Relaxed surfaces of CoCuGa3 (P-3m1)

Miller indices refer to the conventional cell with roughly a = 4.1 Å, c = 9.8 Å. A slab's termination, or an adsorbate's site, needn't be the most stable one. Unless it was free, the lattice is the bulk crystal's, which may come from another functional.

A (11-20) slab with CO added as an adsorbate (CCo8Cu8Ga24O), relaxed in RPBE with the first 20 atoms held:
42
Lattice="7.1676 0 0 0 10.1064 0 0 0 20.3473" pbc="T T F"
Ga 2.435 0.789 5.728
Ga 0.104 2.782 5.686
Ga 7.064 7.324 5.686
Ga 4.733 9.317 5.728
Cu 4.791 1.836 5.834
Ga 4.726 4.407 5.802
Ga 2.442 5.7 5.802
Cu 2.377 8.27 5.834
Co 2.432 3.224 5.936
Co 4.736 6.883 5.936
Ga 5.991 0.729 7.814
Co 6.034 3.2 7.825
Ga 1.207 4.418 7.844
Ga 5.961 5.688 7.844
Co 1.134 6.906 7.825
Ga 1.177 9.378 7.814
Cu 1.23 1.787 7.941
Ga 3.605 2.835 7.944
Ga 3.562 7.271 7.944
Cu 5.938 8.32 7.941
Cu 4.815 1.783 9.907
Ga 0.02 2.798 9.888
Ga 0.019 7.262 9.945
Cu 2.346 8.305 9.93
Ga 2.425 0.741 10.015
Co 2.447 3.207 10.031
Ga 4.818 4.404 9.956
Ga 2.427 5.687 9.988
Co 4.76 6.902 9.981
Ga 4.773 9.388 10.007
Co 6.031 3.253 11.894
Cu 1.219 1.856 12.022
Ga 1.116 4.406 11.955
Ga 5.971 5.697 12.028
Cu 5.973 8.303 11.992
Ga 6.008 0.824 12.128
Ga 3.71 2.812 12.15
Co 1.226 6.95 12.124
Ga 3.563 7.38 12.068
Ga 1.146 9.393 12.064
C 1.228 6.743 13.866
O 1.219 6.629 15.027
